Relaxed structures: amorphous Ge18Sb15Ga10Te57

A learned potential made each cell by melting and quenching, and DFT then relaxed it at 0 K.

A cell of the glass, with its volume free (Ga10Ge18Sb14Te56), relaxed in r2SCAN+rVV10:
98
Lattice="14.8089 0 0 0 14.8089 0 0 0 14.8089" pbc="T T T"
Te 9.869 11.73 0.042
Ge 4.978 12.65 0.028
Ge 8.998 0.221 0.082
Te 12.289 4.122 0.298
Te 8.054 2.813 0.543
Sb 2.369 2.97 0.534
Te 12.587 8.036 0.538
Te 11.352 0.557 1.543
Te 3.821 0.807 1.647
Sb 6.317 6.453 1.565
Sb 7.427 10.284 1.801
Te 13.69 11.841 1.894
Te 0.164 1.641 1.977
Ge 6.128 12.617 2.245
Sb 10.03 3.655 2.425
Ga 13.95 4.066 2.395
Te 1.027 5.827 2.548
Sb 11.002 12.639 2.484
Te 9 6.389 2.754
Sb 6.474 1.936 2.958
Te 8.067 14.145 2.993
Te 5.062 4.602 3.251
Te 5.488 8.688 3.292
Te 1.66 9.607 3.664
Ga 13.976 10.331 4.013
Te 12.683 7.931 4.121
Te 2.012 13.197 4.055
Sb 2.318 1.376 4.195
Ge 4.712 13.301 4.184
Te 12.458 4.003 4.572
Te 8.614 2.667 4.822
Ge 1.959 4.62 4.753
Ge 7.571 5.209 5.045
Te 9.237 10.243 4.968
Ge 7.522 8.087 5.074
Ge 13.973 14.178 5.077
Te 11.425 0.265 5.293
Te 5.017 0.768 5.492
Ge 1.596 8.439 5.928
Ga 10.834 8.476 6.027
Te 5.05 11.446 5.969
Te 3.369 6.586 6.07
Te 13.242 11.743 6.126
Ge 14.146 7.447 6.243
Te 14.399 4.817 6.429
Ge 2.698 12.4 6.642
Te 9.743 6.111 6.789
Te 0.475 1.027 6.872
Te 7.905 14.802 7.334
Te 6.112 4.168 7.498
Te 6.305 8.64 7.574
Ge 10.54 0.392 7.722
Te 1.868 10.139 7.959
Te 12.606 8.464 8.117
Ga 2.307 14.408 8.105
Ga 7.487 6.345 8.199
Te 10.403 2.896 8.412
Sb 8.461 10.352 8.469
Ga 7.806 2.445 8.659
Ge 14.096 10.915 8.664
Sb 6.642 12.616 8.821
Ge 1.521 6.674 9.216
Te 2.149 4.043 9.338
Te 11.801 13.461 9.254
Te 4.357 0.562 9.426
Te 1.002 13.095 9.957
Te 3.696 7.425 10.634
Ga 13.826 14.658 10.61
Ge 5.085 4.75 10.737
Te 13.352 2.449 10.795
Te 7.396 6.619 10.751
Te 7.152 2.543 11.239
Te 12.28 6.26 11.174
Ge 14.788 7.048 11.223
Te 4.294 11.018 11.161
Te 7.991 13.027 11.302
Sb 9.213 4.526 11.44
Te 11.126 10.136 11.359
Sb 8.267 10.17 11.389
Ge 0.893 3.394 11.512
Sb 3.555 13.794 11.734
Te 0.123 9.646 11.796
Ge 10.833 13.152 11.879
Te 10.328 1.18 12.54
Te 13.595 13.39 12.927
Te 1.804 1.466 12.989
Ga 2.509 10.224 13.016
Ga 3.252 6.473 13.077
Te 0.751 5.421 13.231
Te 4.902 4.54 13.528
Te 5.712 14.751 13.497
Ga 11.636 6.322 13.696
Sb 12.876 1.246 13.797
Te 9.045 6.06 13.831
Sb 12.37 10.444 13.993
Te 6.11 10.389 14.128
Te 2.343 12.426 14.566
Te 2.858 8.34 14.789

A cell of the glass, with its volume free (Ga10Ge18Sb16Te58), relaxed in r2SCAN+rVV10:
102
Lattice="14.9792 0 0 0 14.9792 0 0 0 14.9792" pbc="T T T"
Te 8.994 3.122 0.129
Ga 9.523 8.412 0.238
Sb 3.274 13.431 0.178
Ga 3.35 5.283 0.312
Te 2.349 7.622 0.278
Te 4.214 1.329 0.583
Ga 7.801 5.369 0.589
Te 12.015 7.773 0.585
Te 5.622 8.468 0.586
Te 1.248 11.031 0.628
Sb 14.958 6.039 0.671
Te 12.807 3.621 1.509
Te 1.526 3.753 1.521
Te 12.553 12.065 1.481
Te 5.499 4.544 1.635
Te 5.532 12.544 1.59
Sb 11.02 1.345 2.111
Te 9.156 13.945 2.345
Ga 12.368 9.638 2.404
Te 8.604 7.116 2.47
Te 2.014 14.414 2.556
Sb 8.22 11.251 2.983
Ge 6.319 8.625 3.143
Ge 1.136 11.992 3.137
Sb 11.109 5.383 3.177
Te 13.37 0.413 3.594
Ge 5.172 6.373 3.601
Te 6.299 1.074 3.766
Ge 11.835 12.831 4.007
Te 2.619 6.662 4.099
Te 14.197 9.022 4.178
Te 10.465 10.109 4.255
Te 3.258 10.834 4.367
Ge 4.67 13.507 4.394
Te 10.053 3.046 4.492
Ge 14.077 11.645 4.603
Te 3.036 2.824 4.686
Sb 8.443 14.791 5.053
Te 13.804 4.745 5.319
Te 6.421 4.987 5.495
Te 6.989 12.339 5.529
Ge 1.674 0.552 5.581
Sb 12.66 2.108 5.975
Te 10.254 6.799 6.094
Ge 2.842 5.026 6.162
Sb 5.353 2.021 6.325
Ga 2.065 10.571 6.711
Te 0.167 12.343 6.889
Te 3.81 14.539 6.942
Te 11.253 13.882 6.96
Te 6.55 8.862 7.148
Sb 9.108 3.966 7.253
Ge 0.703 4.319 7.275
Ge 9.926 11.57 7.257
Ge 12.468 6.034 7.434
Te 1.429 8.045 7.41
Te 0.307 1.753 7.655
Te 7.987 1.338 7.865
Sb 4.868 5.91 7.944
Ga 8.634 7.597 8.051
Te 12.007 10.186 8.339
Te 11.613 3.757 8.631
Te 3.974 3.349 8.951
Ge 14.091 7.633 9.045
Te 3.266 11.18 9.036
Te 6.588 13.023 9.236
Te 7.691 5.525 9.504
Ge 10.196 8.775 9.54
Ge 9.097 12.359 9.526
Te 12.643 14.22 9.45
Te 0.087 5.151 9.647
Ga 2.342 8.783 9.813
Sb 5.859 9.948 9.784
Ge 6.027 2.149 10.254
Sb 14.304 11.347 10.571
Te 4.383 7.439 10.699
Te 9.824 1.664 10.955
Te 11.661 7.267 11.083
Te 8.857 10.279 11.204
Sb 10.5 13.894 11.257
Te 4.068 0.419 11.369
Te 0.375 8.811 11.528
Sb 9.692 5.355 11.71
Ga 5.839 13.386 11.736
Te 1.386 12.897 11.874
Te 14.129 0.986 11.975
Te 5.943 3.753 12.648
Ge 11.75 1.93 12.722
Te 4.797 11.169 12.697
Te 3.16 4.258 12.816
Te 12.735 11.434 12.957
Te 14.453 5.087 13.073
Ga 5.631 1.203 13.386
Te 7.528 14.437 13.421
Te 8.014 7.015 13.451
Sb 11.612 4.332 13.958
Ge 14.827 12.66 13.968
Ge 1.964 2.165 14.259
Te 11.452 14.936 14.521
Sb 14.326 0.245 14.734
Ga 6.38 10.844 14.748
Te 9.047 10.964 14.944

A cell of the glass, with its volume free (Ga10Ge18Sb14Te56), relaxed in r2SCAN+rVV10:
98
Lattice="14.7932 0 0 0 14.7932 0 0 0 14.7932" pbc="T T T"
Te 12.709 5.478 0.111
Te 6.917 10.586 0.132
Te 11.09 12.21 0.389
Te 7.735 14.425 0.478
Te 14.545 13.354 0.575
Ge 0.528 7.318 0.921
Te 2.78 8.955 1.004
Te 8.568 6.386 1.128
Ge 8.704 2.071 1.227
Ga 10.565 8.109 1.19
Ge 9.379 10.29 1.213
Sb 13.491 10.779 1.178
Sb 5.731 7.941 1.311
Te 3.954 12.678 1.374
Sb 1.79 1.673 1.734
Te 4.532 2.175 1.928
Sb 12.385 1.829 2.049
Ge 5.676 14.585 2.076
Sb 1.672 13.749 2.704
Te 0.785 5.322 2.888
Ga 10.986 12.761 3.056
Te 11.121 4.012 3.293
Te 4.41 6.05 3.332
Te 12.053 7.951 3.448
Te 10.47 0.456 3.56
Te 1.752 9.549 3.55
Te 9.196 10.993 3.712
Ge 13.188 5.579 3.856
Te 7.345 2.579 3.973
Te 5.895 9.771 4.203
Te 13.173 12.271 4.39
Te 6.755 13.702 4.391
Ga 6.399 4.914 4.693
Ga 3.794 8.333 4.726
Sb 4.419 12.128 4.932
Te 14.573 2.111 5.024
Te 8.498 6.482 5.101
Te 3.37 0.518 5.178
Sb 2.581 3.527 5.645
Sb 12.187 10.042 5.85
Sb 5.955 1.322 6.096
Sb 13.223 4.412 6.329
Te 0.063 9.257 6.402
Te 5.19 4.272 6.929
Ge 6.439 7.342 7.013
Te 0.935 5.641 7.072
Te 9.355 12.882 7.08
Te 0.468 13.179 7.183
Ga 0.454 1.043 7.313
Te 3.473 8.378 7.336
Te 7.691 9.773 7.407
Te 9.31 2.954 7.54
Ge 9.217 5.524 7.464
Sb 11.297 0.036 7.57
Te 11.439 6.883 7.783
Te 4.767 12.654 7.919
Te 2.651 2.248 8.222
Ga 5.245 10.093 8.385
Ge 13.004 13.024 8.773
Te 12.109 10.568 8.889
Te 13.519 1.957 9.024
Ga 14.589 9.472 9.016
Ga 2.286 12.612 8.982
Te 7.546 6.155 9.338
Ge 8.057 13.683 9.441
Sb 1.234 4.528 9.709
Ge 8.332 9.008 9.975
Te 6.38 1.812 10.123
Te 10.217 0.452 10.197
Ge 8.894 2.92 10.237
Te 3.658 5.835 10.305
Te 1.836 10.481 10.319
Ga 11.971 6.496 10.367
Te 14.464 7.295 10.525
Te 2.339 14.744 10.633
Te 5.664 9.161 10.873
Ge 14.57 0.616 11.019
Te 11.913 4.02 11.145
Te 8.98 11.741 11.238
Te 13.455 13.114 11.348
Te 5.111 13.172 11.916
Te 10.483 7.97 11.971
Ge 2.8 7.539 12.271
Ga 6.728 11.143 12.33
Te 3.475 2.903 12.632
Sb 5.96 1.426 12.876
Te 14.537 1.987 13.193
Ge 8.535 5.704 13.231
Sb 2.524 13.225 13.158
Ge 10.775 4.439 13.473
Te 14.064 9.522 13.47
Te 1.288 5.703 13.625
Te 5.127 6.616 13.569
Ge 2.093 1.053 13.979
Ge 12.072 7.89 14.05
Te 10.848 1.855 14.282
Te 7.087 3.589 14.37
Ge 3.547 4.683 14.762

A cell of the glass, with its volume free (Ga10Ge18Sb16Te58), relaxed in r2SCAN+rVV10:
102
Lattice="15.0955 0 0 0 15.0955 0 0 0 15.0955" pbc="T T T"
Ge 6.836 2.843 0.179
Ge 8.834 6.64 0.244
Te 7.289 0.327 0.391
Te 2.208 6.209 0.377
Te 3.261 2.075 0.678
Te 5.722 8.275 0.919
Te 11.428 11.478 1.142
Sb 9.414 9.517 1.428
Te 14.207 3.166 1.455
Ga 1.685 3.911 1.625
Te 6.034 4.478 2.132
Te 14.117 7.971 2.114
Te 4.761 13.363 2.051
Te 0.709 14.232 2.311
Te 10.372 5.907 2.544
Ga 3.145 0.288 2.567
Te 7.521 11.329 2.56
Sb 3.435 7.231 2.765
Ge 9.149 13.451 2.945
Sb 1.623 9.473 3.145
Sb 6.996 0.109 3.297
Ge 14.514 1.241 3.292
Te 12.146 0.094 3.55
Te 9.139 2.368 3.703
Ge 10.082 8.344 3.819
Te 13.806 11.301 3.861
Ge 12.52 9.004 3.968
Sb 4.079 11.387 4.017
Ga 4.414 3.582 4.106
Te 2.07 4.914 4.058
Ge 8.356 4.965 4.196
Te 3.621 1.25 4.892
Te 6.112 8.024 4.857
Ga 12.634 13.183 5.234
Ga 11.119 1.825 5.336
Sb 8.029 10.054 5.308
Te 2.158 12.89 5.417
Te 0.134 2.02 5.609
Te 10.065 12.607 5.577
Te 12.835 3.713 5.78
Te 2.042 8.562 5.778
Ga 6.026 11.812 5.928
Te 5.928 4.099 6.247
Te 13.326 7.884 6.283
Te 6.371 14.453 6.336
Te 10.066 5.02 6.516
Ge 6.969 6.616 7.003
Ga 10.975 7.317 7.368
Te 13.834 10.592 7.441
Te 14.031 13.794 7.356
Ga 8.679 14.066 7.417
Sb 1.279 5.02 7.451
Sb 2.032 10.994 7.47
Te 10.382 0.99 7.781
Ge 3.959 4.6 7.99
Te 8.966 8.903 8.044
Te 4.923 10.896 8.222
Sb 10.682 11.324 8.64
Te 4.89 6.892 8.749
Ge 11.848 14.021 8.879
Te 0.056 2.965 8.983
Te 1.378 7.005 9.449
Sb 4.798 13.519 9.434
Te 2.009 13.71 9.398
Te 4.356 2.429 9.46
Sb 11.151 4.087 9.541
Te 8.469 12.746 9.683
Te 12.005 6.771 9.781
Te 8.382 4.53 9.987
Ge 14.273 9.459 9.997
Sb 1.959 1.81 10.792
Te 1.576 10.787 10.858
Te 13.108 14.993 11.091
Sb 14.884 5.365 11.182
Te 12.121 10.75 11.161
Te 8.806 0.709 11.623
Sb 9.782 8.581 11.97
Te 5.261 12.475 12.053
Ge 8.098 3.16 12.182
Te 3.829 7.355 12.225
Te 11.934 3.814 12.287
Ga 11.215 1.308 12.404
Te 7.357 7.095 12.399
Te 1.749 3.981 12.709
Ga 12.359 12.986 12.699
Ge 1.831 8.964 12.814
Ge 2.744 12.317 12.814
Te 5.595 3.119 12.946
Te 14.675 7.651 12.999
Te 8.507 10.855 13.104
Sb 5.72 9.271 13.342
Te 2.645 14.756 13.707
Te 14.465 12.323 14.102
Sb 10.087 13.041 14.121
Ge 14.065 1.772 14.182
Te 11.254 7.382 14.173
Te 9.201 3.888 14.54
Ge 4.856 6.034 14.562
Te 2.724 10.515 14.759
Ge 0.236 14.722 14.792
Te 11.677 0.686 14.905
Ge 13.049 9.466 15.018

A cell of the glass, with its volume free (Ga10Ge18Sb14Te56), relaxed in r2SCAN+rVV10:
98
Lattice="14.7631 0 0 0 14.7631 0 0 0 14.7631" pbc="T T T"
Te 6.835 3.676 0.445
Ge 13.18 9.034 0.406
Te 11.926 11.298 0.482
Ga 10.087 0.043 0.679
Te 14.412 5.388 0.737
Ge 0.907 9.003 0.728
Te 2.409 2.482 1.053
Te 5.553 14.524 1.258
Te 1.448 11.476 1.372
Sb 13.734 2.782 1.646
Te 5.24 7.234 1.747
Ga 6.039 11.857 1.698
Te 11.932 7.524 2.147
Ge 8.104 0.072 2.235
Te 11.04 3.704 2.355
Ga 10.282 10.71 2.441
Ga 6.054 4.915 2.709
Te 8.856 8.509 2.684
Te 11.749 14.378 2.69
Te 1.731 7.763 2.921
Te 1.957 14.453 3.004
Te 8.237 12.342 3.116
Ga 2.432 10.212 3.519
Ge 6.397 8.541 3.848
Ge 14.537 13.139 3.927
Ge 11.025 1.732 4.041
Te 4.947 10.871 3.981
Sb 13.437 8.971 4.111
Te 4.566 3.317 4.195
Te 14.753 3.638 4.241
Te 8.251 5.13 4.214
Te 8.485 0.964 4.754
Te 11.501 11.032 4.826
Ga 6.941 3.141 5.198
Sb 1.909 1.404 5.304
Ga 12.958 2.221 5.579
Te 1.075 11.242 5.556
Ge 5.826 6.818 5.758
Te 12.38 7.298 6.162
Te 14.325 14.759 6.222
Te 9.454 9.668 6.341
Te 4.153 14.3 6.277
Te 3.429 7.989 6.438
Sb 14.474 5.574 7.069
Ge 3.186 11.915 7.114
Te 10.788 13.845 7.108
Ge 5.035 10.05 7.43
Te 12.496 3.652 7.699
Te 6.619 2.465 7.755
Sb 3.345 4.986 7.756
Ge 9.524 6.016 7.882
Te 7.335 7.686 7.934
Ga 9.375 11.79 7.976
Ge 12.369 9.441 8.158
Te 6.869 12.562 8.165
Te 1.796 2.558 8.46
Sb 9.429 2.17 8.602
Te 0.242 9.281 8.816
Sb 12.725 12.682 8.91
Sb 3.645 0.39 9.021
Te 1.966 12.882 9.248
Sb 5.976 4.841 9.381
Te 11.188 7.33 9.64
Sb 14.565 6.677 9.799
Te 12.855 0.501 10.094
Te 4.636 9.709 10.124
Te 9.066 4.429 10.2
Te 2.627 6.232 10.216
Te 10.598 11.425 10.338
Te 8.618 0.202 10.524
Sb 6.817 11.347 10.706
Te 5.101 2.812 11.228
Ge 1.84 3.56 11.338
Te 13.839 3.86 11.438
Ge 2.006 10.822 11.744
Te 5.283 13.563 11.83
Te 2.089 0.668 11.93
Ge 10.915 14.194 11.952
Ga 14.473 14.332 11.974
Te 14.2 11.74 12.154
Ge 10.603 7.708 12.314
Te 5.983 6.694 12.383
Sb 8.023 2.111 12.64
Te 13.212 8.243 12.613
Te 8.653 9.197 13.043
Te 1.905 8.37 13.194
Ge 5.053 4.437 13.343
Ga 13.126 5.536 13.261
Te 10.74 1.776 13.601
Te 10.486 5.503 13.691
Ge 6.973 14.507 13.663
Sb 3.418 12.328 13.838
Te 8.955 12.832 14
Te 2.519 4.699 14.086
Te 13.736 0.267 14.364
Te 5.414 10.389 14.439
Ge 1.676 0.132 14.645
Sb 7.701 6.914 14.663

A cell of the glass, with its volume free (Ga10Ge18Sb16Te58), relaxed in r2SCAN+rVV10:
102
Lattice="15.0206 0 0 0 15.0206 0 0 0 15.0206" pbc="T T T"
Te 13.443 7.901 0.212
Ga 12.725 5.38 0.289
Te 1.939 6.899 0.338
Te 4.657 11.869 0.255
Sb 8.986 3.381 0.642
Ge 5.817 14.105 1.117
Te 11.139 1.717 1.305
Te 3.357 2.938 1.44
Te 14.539 3.732 1.4
Te 4.513 6.974 1.371
Te 8.309 13.345 1.446
Ga 9.527 7.513 1.727
Te 1.79 14.009 1.881
Te 10.731 5.215 2.114
Ge 7.956 10.68 2.249
Ga 12.896 13.252 2.196
Te 7.152 2.395 2.529
Te 10.661 9.747 2.59
Te 2.703 9.735 2.828
Ge 4.776 4.801 2.959
Te 7.307 7.231 3.083
Ge 4.158 14.361 3.079
Sb 13.926 10.997 3.158
Te 13.905 0.332 3.413
Ge 5.322 10.043 3.732
Ge 15.015 4.944 3.774
Ga 11.374 0.784 3.879
Te 10.648 13.227 3.905
Te 14.095 7.408 3.971
Sb 1.428 12.007 4.106
Te 2.494 4.965 4.536
Te 3.471 1.174 4.845
Te 5.014 12.569 4.796
Sb 1.676 7.95 4.935
Ga 8.012 2.464 5.022
Ga 10.372 9.278 5.204
Sb 13.035 12.562 5.405
Te 10.538 2.602 5.493
Te 10.597 6.626 5.506
Te 14.116 3.214 5.57
Ge 7.915 6.633 5.629
Te 8.145 10.517 5.855
Te 4.746 8.572 6.059
Te 6.743 4.376 6.247
Ge 2.569 14.062 6.313
Te 7.022 0.331 6.428
Te 0.893 10.273 6.637
Te 12.005 10.354 6.998
Te 0.054 0.157 7.311
Ge 7.224 8.448 7.368
Te 10.724 14.032 7.448
Ge 5.009 1.804 7.701
Ga 14.75 4.217 7.915
Sb 3.485 10.36 7.943
Ga 11.24 6.396 8.096
Te 13.888 6.704 8.15
Ge 9.724 11.575 8.184
Te 2.288 3.732 8.35
Sb 8.82 0.782 8.578
Te 3.722 14.651 8.8
Sb 14.744 12.767 8.892
Te 10.173 4.266 9.146
Te 6.157 5.965 9.462
Te 2.79 8.056 9.463
Te 9.982 8.26 9.461
Sb 1.339 1.377 9.616
Te 13.414 2.552 9.632
Te 6.508 10.262 9.641
Sb 12.408 14.128 9.98
Te 7.629 13.716 10.083
Te 6.324 2.305 10.215
Ga 5.252 8.169 10.505
Sb 8.712 6.039 10.743
Te 14.498 9.434 10.718
Ge 13.374 6.851 10.95
Te 11.043 11.816 10.972
Ge 4.468 4.149 11.079
Te 2.948 11.648 11.364
Ge 5.167 0.179 11.476
Te 14.963 13.869 11.524
Te 0.473 5.473 12.03
Te 10.229 0.97 12.086
Ge 13.744 3.544 12.069
Sb 1.956 9.108 12.337
Sb 5.681 11.262 12.296
Ge 9.172 13.517 12.346
Te 2.999 1.82 12.485
Sb 13.317 11.15 12.853
Sb 11.84 8.47 13.049
Te 11.551 4.583 13.098
Te 5.132 8.608 13.093
Te 5.918 4.785 13.342
Te 14.378 1.554 13.672
Ga 11.933 0.604 14.013
Te 6.53 0.73 14.119
Sb 2.27 12.994 14.093
Ge 4.735 2.687 14.229
Te 9.048 7.943 14.183
Te 8.428 10.739 14.614
Ge 1.624 4.326 14.689
Te 0.793 10.659 14.679
Te 11.918 13.128 14.814
